Relaxed structures from a DFT study of the etch step CH3F(g) → CH3 (on 1 O) + F (on 2 In) (CH3F breaking its C-F bond) on bare bixbyite In2O3(111)

They can include metastable forms, forms that only their symmetry keeps from distorting, and reference structures, such as a clean host or a free molecule. Many lattices were held, and may come from another functional. Learned potentials proposed many of the starting structures, and made any amorphous part.

A slab (1 C, 1 F, 3 H, 48 In and 72 O atoms), relaxed in r2SCAN+rVV10 with the first 40 atoms held:
125
Lattice="14.3236 0 0 -7.1618 12.4046 0 0 0 25" pbc="T T F"
O -0.072 6.263 6
O 1.769 9.211 6
O -1.705 9.331 6
O 3.417 6.011 6.369
O -3.668 6.436 6.37
O 0.243 12.359 6.369
O 10.505 0.03 6.508
O 8.788 2.981 6.468
O 1.933 3.287 6.508
O 5.347 3.3 6.468
O 7.343 6.12 6.468
O 9.039 9.083 6.508
In -0.003 8.268 6.784
In 6.966 1.944 6.857
In 9.152 5.06 6.857
In 5.36 5.396 6.857
In -1.804 5.543 6.966
In 3.259 8.071 6.965
In -1.463 11.191 6.966
In 10.611 2.016 7.104
In 3.6 2.203 7.105
In 1.517 5.307 7.093
In 7.267 8.181 7.105
In -3.327 8.433 7.094
In 1.802 11.065 7.093
In 0.326 2.225 7.333
In -5.4 11.005 7.333
In 5.066 11.575 7.333
O 1.904 0.682 7.372
O 12.775 1.308 7.37
O 6.798 10.41 7.373
O 5.116 0.781 7.595
O 11.085 4.04 7.595
O 5.277 7.579 7.595
O -0.346 4.232 7.854
O 3.665 9.989 7.854
O -3.326 10.585 7.854
O 1.596 7.308 8.069
O -1.633 7.364 8.07
O 0.03 10.133 8.069
O 7.217 2.201 8.966
O 5.452 5.05 8.968
O 8.806 5.161 8.965
O 10.519 1.816 9.24
O 3.47 2.384 9.244
O 7.49 8.203 9.242
O 1.929 4.864 9.38
O -3.916 8.3 9.379
O 1.98 11.643 9.37
O 0.303 1.984 9.48
O -5.597 11.142 9.478
O 5.284 11.678 9.478
In 5.35 1.288 9.767
In 10.528 3.992 9.763
In 5.6 7.123 9.764
In 2.042 0.827 9.854
In 12.576 1.353 9.862
In 6.855 10.217 9.851
In -0.006 4.131 9.987
In 7.16 4.138 9.99
In -3.581 10.339 9.986
In 3.58 10.336 9.985
In 1.737 6.91 10.125
In -2.048 7.443 10.125
In 0.306 10.456 10.124
In 8.717 1.146 10.199
In 3.789 4.277 10.213
In 8.971 6.982 10.211
O -0.313 6.281 10.501
O 1.874 8.992 10.501
O -1.567 9.53 10.5
O -1.94 3.402 10.605
O 5.18 9.025 10.598
O -3.252 12.378 10.601
O 6.825 0.059 10.731
O 10.852 5.886 10.735
O 3.799 6.454 10.735
O 5.514 3.113 11.013
O 8.868 3.235 11.006
O 7.098 6.074 11.012
O 1.625 0.902 11.911
O 12.707 0.954 11.921
O 7.13 10.539 11.906
O 0.337 4.029 12.118
O -3.839 10.092 12.118
O 3.501 10.678 12.112
O 9.048 0.709 12.328
O 3.234 4.223 12.38
O 9.202 7.491 12.378
In -0.329 6.04 12.644
O 1.545 6.959 12.616
O -1.906 7.586 12.62
In 2.094 9.101 12.646
In -1.761 9.67 12.643
O 0.364 10.266 12.606
In 7.075 0.081 12.874
In -1.533 2.954 12.889
In 10.722 6.067 12.871
In 3.708 6.251 12.872
In 5.359 9.605 12.882
In -3.835 12.24 12.887
In 11.029 0.178 13.038
In 1.795 2.725 13.021
In 8.624 9.483 13.021
In 8.966 2.871 13.11
In 5.171 3.2 13.12
In 7.354 6.324 13.12
In 7.155 12.402 13.201
O 6.985 2.144 13.523
O -1.937 4.978 13.484
O 8.975 4.97 13.519
O 5.532 5.284 13.519
O 3.817 8.237 13.486
O -1.873 11.594 13.479
O 3.661 1.833 13.631
O 6.918 8.314 13.633
O 10.898 2.251 13.658
O 0.062 2.006 14
O -5.458 11.342 13.997
O 5.397 11.451 14.004
F 2.533 12.016 15.012
H 4.208 11.729 16.127
H 10.648 0.971 16.187
C 3.286 12.304 16.199
H 2.659 12.012 17.038

A slab (1 C, 1 F, 3 H, 48 In and 72 O atoms), relaxed in r2SCAN+rVV10 with the first 40 atoms held:
125
Lattice="14.3236 0 0 -7.1618 12.4046 0 0 0 25" pbc="T T F"
O -0.072 6.263 6
O 1.769 9.211 6
O -1.705 9.331 6
O 3.417 6.011 6.369
O -3.668 6.436 6.37
O 0.243 12.359 6.369
O 10.505 0.03 6.508
O 8.788 2.981 6.468
O 1.933 3.287 6.508
O 5.347 3.3 6.468
O 7.343 6.12 6.468
O 9.039 9.083 6.508
In -0.003 8.268 6.784
In 6.966 1.944 6.857
In 9.152 5.06 6.857
In 5.36 5.396 6.857
In -1.804 5.543 6.966
In 3.259 8.071 6.965
In -1.463 11.191 6.966
In 10.611 2.016 7.104
In 3.6 2.203 7.105
In 1.517 5.307 7.093
In 7.267 8.181 7.105
In -3.327 8.433 7.094
In 1.802 11.065 7.093
In 0.326 2.225 7.333
In -5.4 11.005 7.333
In 5.066 11.575 7.333
O 1.904 0.682 7.372
O 12.775 1.308 7.37
O 6.798 10.41 7.373
O 5.116 0.781 7.595
O 11.085 4.04 7.595
O 5.277 7.579 7.595
O -0.346 4.232 7.854
O 3.665 9.989 7.854
O -3.326 10.585 7.854
O 1.596 7.308 8.069
O -1.633 7.364 8.07
O 0.03 10.133 8.069
O 7.211 2.214 8.961
O 5.446 5.043 8.964
O 8.805 5.155 8.962
O 10.521 1.811 9.243
O 3.466 2.395 9.238
O 7.502 8.193 9.232
O 1.915 4.884 9.397
O -3.918 8.293 9.373
O 1.975 11.643 9.357
O 0.282 1.975 9.49
O -5.597 11.141 9.479
O 5.3 11.675 9.466
In 5.605 7.095 9.748
In 2.045 0.835 9.821
In 5.344 1.295 9.768
In 10.529 3.981 9.766
In 6.859 10.209 9.805
In 12.56 1.327 9.913
In -0.012 4.133 10.001
In 7.157 4.135 9.992
In -3.577 10.337 9.976
In 3.578 10.328 9.958
In -2.048 7.435 10.124
In 0.308 10.444 10.138
In 8.701 1.145 10.178
In 3.772 4.291 10.22
In 1.734 6.958 10.155
In 8.976 6.971 10.203
O -0.31 6.285 10.518
O 5.207 8.997 10.542
O -1.587 9.519 10.48
O 12.377 3.367 10.643
O 1.912 9.026 10.575
O -3.264 12.381 10.594
O 6.807 0.065 10.712
O 10.856 5.874 10.73
O 3.796 6.46 10.74
O 5.496 3.126 11.012
O 8.866 3.241 11.004
O 7.1 6.071 11.008
O 1.637 0.937 11.879
O 7.098 10.552 11.889
O 12.631 0.876 11.997
O 3.689 10.709 12.026
O 0.317 4.028 12.135
O -3.854 10.101 12.106
O 9.003 0.725 12.286
O 3.214 4.242 12.39
O 9.195 7.487 12.369
O 0.311 10.287 12.493
O -1.925 7.58 12.622
In -1.777 9.663 12.625
In -0.318 6.052 12.668
O 1.529 7.029 12.669
In 5.38 9.501 12.74
In 2.138 9.324 12.798
In 7.063 0.065 12.871
In -1.579 2.929 12.918
In 10.719 6.064 12.868
In 3.643 6.287 12.877
In -3.827 12.256 12.872
In 1.784 2.749 13.028
In 8.628 9.486 12.995
In 0.031 0.033 13.076
In 10.871 0.113 13.135
In 8.935 2.867 13.109
In 5.154 3.223 13.121
In 7.344 6.311 13.115
O 6.956 2.145 13.51
O -1.948 4.965 13.48
O 8.967 4.967 13.518
O 5.501 5.315 13.509
O 3.831 8.272 13.481
O -1.893 11.584 13.478
O 3.643 1.845 13.628
O 6.929 8.322 13.62
O 10.851 2.197 13.696
O 0.044 1.981 13.985
O -5.49 11.359 13.957
O 5.447 11.4 14.095
F 2.418 11.105 14.271
C 5.497 11.2 15.522
H 6.332 10.54 15.771
H 4.56 10.748 15.857
H 5.641 12.16 16.025

A slab (1 C, 1 F, 3 H, 48 In and 72 O atoms), relaxed in r2SCAN+rVV10 with the first 40 atoms held:
125
Lattice="14.3236 0 0 -7.1618 12.4046 0 0 0 25" pbc="T T F"
O -0.072 6.263 6
O 1.769 9.211 6
O -1.705 9.331 6
O 3.417 6.011 6.369
O -3.668 6.436 6.37
O 0.243 12.359 6.369
O 10.505 0.03 6.508
O 8.788 2.981 6.468
O 1.933 3.287 6.508
O 5.347 3.3 6.468
O 7.343 6.12 6.468
O 9.039 9.083 6.508
In -0.003 8.268 6.784
In 6.966 1.944 6.857
In 9.152 5.06 6.857
In 5.36 5.396 6.857
In -1.804 5.543 6.966
In 3.259 8.071 6.965
In -1.463 11.191 6.966
In 10.611 2.016 7.104
In 3.6 2.203 7.105
In 1.517 5.307 7.093
In 7.267 8.181 7.105
In -3.327 8.433 7.094
In 1.802 11.065 7.093
In 0.326 2.225 7.333
In -5.4 11.005 7.333
In 5.066 11.575 7.333
O 1.904 0.682 7.372
O 12.775 1.308 7.37
O 6.798 10.41 7.373
O 5.116 0.781 7.595
O 11.085 4.04 7.595
O 5.277 7.579 7.595
O -0.346 4.232 7.854
O 3.665 9.989 7.854
O -3.326 10.585 7.854
O 1.596 7.308 8.069
O -1.633 7.364 8.07
O 0.03 10.133 8.069
O 7.219 2.197 8.967
O 5.457 5.048 8.964
O 8.806 5.154 8.966
O 10.516 1.813 9.241
O 3.47 2.384 9.243
O 7.491 8.204 9.243
O 1.93 4.867 9.374
O -3.911 8.296 9.381
O 1.979 11.648 9.375
O 0.306 1.985 9.477
O -5.596 11.141 9.48
O 5.284 11.678 9.478
In 5.348 1.291 9.765
In 12.58 1.355 9.847
In 10.523 3.988 9.762
In 5.603 7.124 9.764
In 2.042 0.828 9.856
In 6.855 10.218 9.855
In -0.007 4.138 9.981
In 7.16 4.134 9.989
In -3.58 10.336 9.987
In 3.581 10.337 9.983
In 1.731 6.911 10.133
In -2.041 7.433 10.128
In 0.304 10.455 10.123
In 8.718 1.142 10.21
In 3.789 4.283 10.206
In 8.972 6.981 10.211
O -0.32 6.271 10.516
O 1.878 9.005 10.485
O -1.567 9.524 10.504
O -1.945 3.398 10.592
O 5.182 9.028 10.601
O -3.251 12.378 10.603
O 6.828 0.063 10.734
O 10.847 5.884 10.732
O 3.808 6.454 10.727
O 5.513 3.113 11.011
O 8.866 3.217 11.012
O 7.103 6.071 11.011
O 1.624 0.906 11.915
O 12.726 0.955 11.906
O 7.127 10.544 11.912
O 0.331 4.012 12.096
O -3.841 10.089 12.118
O 3.501 10.686 12.114
O 9.043 0.689 12.378
O 3.233 4.226 12.37
O 9.203 7.489 12.38
O 1.563 6.969 12.536
O -1.891 7.574 12.643
In 2.093 9.1 12.629
In -1.764 9.657 12.647
O 0.361 10.265 12.611
In -0.299 6.02 12.685
In 7.05 0.083 12.87
In -1.531 2.956 12.856
In 10.724 6.067 12.866
In 3.702 6.255 12.866
In 5.355 9.607 12.888
In -3.838 12.242 12.887
In 11.058 0.193 13.021
In 1.796 2.74 13.015
In 8.623 9.482 13.02
In 8.959 2.872 13.119
In 5.163 3.208 13.117
In 7.352 6.324 13.118
In -0.001 0.001 13.206
O 6.974 2.146 13.517
O -1.951 4.964 13.475
O 8.972 4.969 13.52
O 5.527 5.288 13.515
O 3.812 8.241 13.485
O -1.884 11.585 13.482
O 3.656 1.837 13.633
O 10.902 2.252 13.632
O 6.917 8.315 13.629
O 0.061 2.016 14.006
O -5.458 11.343 13.998
O 5.388 11.462 13.999
F 0.723 5.274 14.843
H 0.07 3.551 15.718
H -1.029 4.967 15.838
C 0.002 4.625 15.903
H 0.487 4.929 16.829

A slab (1 C, 1 F, 3 H, 48 In and 72 O atoms), relaxed in r2SCAN+rVV10 with the first 40 atoms held:
125
Lattice="14.3236 0 0 -7.1618 12.4046 0 0 0 25" pbc="T T F"
O -0.072 6.263 6
O 1.769 9.211 6
O -1.705 9.331 6
O 3.417 6.011 6.369
O -3.668 6.436 6.37
O 0.243 12.359 6.369
O 10.505 0.03 6.508
O 8.788 2.981 6.468
O 1.933 3.287 6.508
O 5.347 3.3 6.468
O 7.343 6.12 6.468
O 9.039 9.083 6.508
In -0.003 8.268 6.784
In 6.966 1.944 6.857
In 9.152 5.06 6.857
In 5.36 5.396 6.857
In -1.804 5.543 6.966
In 3.259 8.071 6.965
In -1.463 11.191 6.966
In 10.611 2.016 7.104
In 3.6 2.203 7.105
In 1.517 5.307 7.093
In 7.267 8.181 7.105
In -3.327 8.433 7.094
In 1.802 11.065 7.093
In 0.326 2.225 7.333
In -5.4 11.005 7.333
In 5.066 11.575 7.333
O 1.904 0.682 7.372
O 12.775 1.308 7.37
O 6.798 10.41 7.373
O 5.116 0.781 7.595
O 11.085 4.04 7.595
O 5.277 7.579 7.595
O -0.346 4.232 7.854
O 3.665 9.989 7.854
O -3.326 10.585 7.854
O 1.596 7.308 8.069
O -1.633 7.364 8.07
O 0.03 10.133 8.069
O 7.219 2.199 8.966
O 5.451 5.05 8.967
O 8.806 5.163 8.963
O 10.519 1.817 9.24
O 3.474 2.382 9.245
O 7.487 8.206 9.243
O 1.929 4.861 9.38
O -3.918 8.298 9.375
O 1.979 11.64 9.369
O 0.305 1.985 9.479
O -5.599 11.143 9.479
O 5.282 11.68 9.48
In 5.355 1.282 9.773
In 10.529 3.995 9.76
In 5.599 7.125 9.765
In 2.044 0.828 9.855
In 12.577 1.358 9.855
In 6.853 10.22 9.853
In -0.005 4.131 9.988
In 7.159 4.138 9.985
In -3.583 10.338 9.985
In 3.577 10.333 9.984
In 1.739 6.907 10.123
In -2.048 7.443 10.123
In 0.304 10.456 10.13
In 8.716 1.143 10.198
In 3.791 4.275 10.213
In 8.969 6.983 10.21
O -0.312 6.281 10.5
O 1.878 8.987 10.495
O -1.572 9.529 10.494
O -1.94 3.405 10.603
O 5.179 9.027 10.6
O -3.251 12.376 10.6
O 6.833 0.063 10.749
O 10.851 5.888 10.733
O 3.8 6.451 10.735
O 5.519 3.112 11.012
O 8.869 3.238 11
O 7.097 6.073 11.011
O 1.63 0.903 11.913
O 12.717 0.965 11.915
O 7.124 10.544 11.911
O 0.338 4.028 12.119
O -3.843 10.09 12.115
O 3.493 10.678 12.114
O 9.068 0.716 12.323
O 3.238 4.219 12.378
O 9.2 7.491 12.376
In -0.33 6.04 12.642
O 1.547 6.952 12.617
O -1.909 7.585 12.616
In 2.091 9.092 12.641
In -1.765 9.669 12.637
O 0.361 10.251 12.579
In 7.103 0.059 12.908
In -1.528 2.957 12.896
In 10.722 6.071 12.869
In 3.709 6.246 12.872
In 5.353 9.606 12.886
In -3.828 12.239 12.887
In 11.048 0.188 13.012
In 1.8 2.725 13.022
In 8.622 9.484 13.019
In 8.969 2.878 13.095
In 5.178 3.195 13.117
In 7.352 6.325 13.118
In 14.32 0 13.207
O 6.994 2.143 13.538
O -1.94 4.977 13.483
O 8.976 4.972 13.52
O 5.534 5.279 13.52
O 3.816 8.233 13.481
O -1.872 11.589 13.478
O 3.667 1.832 13.635
O 6.915 8.315 13.628
O 10.895 2.246 13.669
O 0.066 2.007 14.001
O -5.457 11.342 13.996
O 5.38 11.461 13.996
F 1.221 12.041 14.986
H 9.528 1.141 15.748
H 7.742 1.327 15.918
C 8.585 0.641 15.98
H 8.632 0.129 16.939

A slab (1 C, 1 F, 3 H, 48 In and 72 O atoms), relaxed in r2SCAN+rVV10 with the first 40 atoms held:
125
Lattice="14.3236 0 0 -7.1618 12.4046 0 0 0 25" pbc="T T F"
O -0.072 6.263 6
O 1.769 9.211 6
O -1.705 9.331 6
O 3.417 6.011 6.369
O -3.668 6.436 6.37
O 0.243 12.359 6.369
O 10.505 0.03 6.508
O 8.788 2.981 6.468
O 1.933 3.287 6.508
O 5.347 3.3 6.468
O 7.343 6.12 6.468
O 9.039 9.083 6.508
In -0.003 8.268 6.784
In 6.966 1.944 6.857
In 9.152 5.06 6.857
In 5.36 5.396 6.857
In -1.804 5.543 6.966
In 3.259 8.071 6.965
In -1.463 11.191 6.966
In 10.611 2.016 7.104
In 3.6 2.203 7.105
In 1.517 5.307 7.093
In 7.267 8.181 7.105
In -3.327 8.433 7.094
In 1.802 11.065 7.093
In 0.326 2.225 7.333
In -5.4 11.005 7.333
In 5.066 11.575 7.333
O 1.904 0.682 7.372
O 12.775 1.308 7.37
O 6.798 10.41 7.373
O 5.116 0.781 7.595
O 11.085 4.04 7.595
O 5.277 7.579 7.595
O -0.346 4.232 7.854
O 3.665 9.989 7.854
O -3.326 10.585 7.854
O 1.596 7.308 8.069
O -1.633 7.364 8.07
O 0.03 10.133 8.069
O 7.225 2.194 8.965
O 5.455 5.049 8.967
O 8.807 5.154 8.968
O 10.518 1.813 9.241
O 3.472 2.382 9.241
O 7.489 8.203 9.244
O 1.928 4.864 9.371
O -3.917 8.298 9.38
O 1.98 11.641 9.378
O 0.306 1.986 9.478
O -5.598 11.146 9.48
O 5.283 11.677 9.477
In 5.352 1.287 9.763
In 12.58 1.356 9.849
In 10.527 3.989 9.765
In 5.599 7.124 9.767
In 2.042 0.833 9.862
In 6.855 10.219 9.853
In -0.003 4.133 9.986
In 7.162 4.131 9.989
In -3.583 10.339 9.986
In 3.58 10.333 9.986
In 1.738 6.907 10.123
In -2.05 7.44 10.125
In 0.305 10.451 10.124
In 8.72 1.14 10.211
In 3.792 4.278 10.202
In 8.969 6.98 10.214
O -0.313 6.283 10.503
O 1.872 8.991 10.499
O -1.569 9.529 10.5
O -1.938 3.403 10.598
O 5.181 9.028 10.601
O -3.249 12.378 10.603
O 6.83 0.058 10.733
O 10.848 5.884 10.736
O 3.797 6.46 10.732
O 5.525 3.103 11.007
O 8.869 3.217 11.012
O 7.098 6.069 11.012
O 1.631 0.919 11.92
O 12.719 0.956 11.904
O 7.129 10.543 11.91
O 0.333 4.03 12.114
O -3.844 10.094 12.117
O 3.494 10.68 12.116
O 3.247 4.211 12.334
O 9.043 0.687 12.376
O 9.199 7.489 12.38
In -0.33 6.036 12.649
O 1.545 6.952 12.612
O -1.91 7.582 12.619
In 2.091 9.092 12.642
In -1.768 9.664 12.643
O 0.359 10.259 12.616
In 7.051 0.082 12.87
In -1.527 2.956 12.881
In 10.718 6.065 12.873
In 3.692 6.235 12.873
In 5.353 9.602 12.886
In -3.839 12.249 12.885
In 11.058 0.191 13.019
In 1.797 2.759 13.043
In 8.622 9.484 13.021
In 8.958 2.871 13.119
In 5.161 3.2 13.112
In 7.345 6.323 13.119
In -0.003 0.002 13.198
O 6.975 2.143 13.522
O -1.941 4.976 13.486
O 8.968 4.969 13.519
O 5.524 5.28 13.518
O 3.814 8.228 13.476
O -1.884 11.588 13.483
O 10.898 2.253 13.631
O 6.916 8.314 13.63
O 3.661 1.832 13.655
O 0.05 1.998 14.002
O -5.458 11.345 13.999
O 5.385 11.456 13.995
F 2.018 4.089 15.072
H 2.573 2.392 16.049
C 1.906 3.237 16.221
H 0.868 2.917 16.272
H 2.214 3.836 17.076
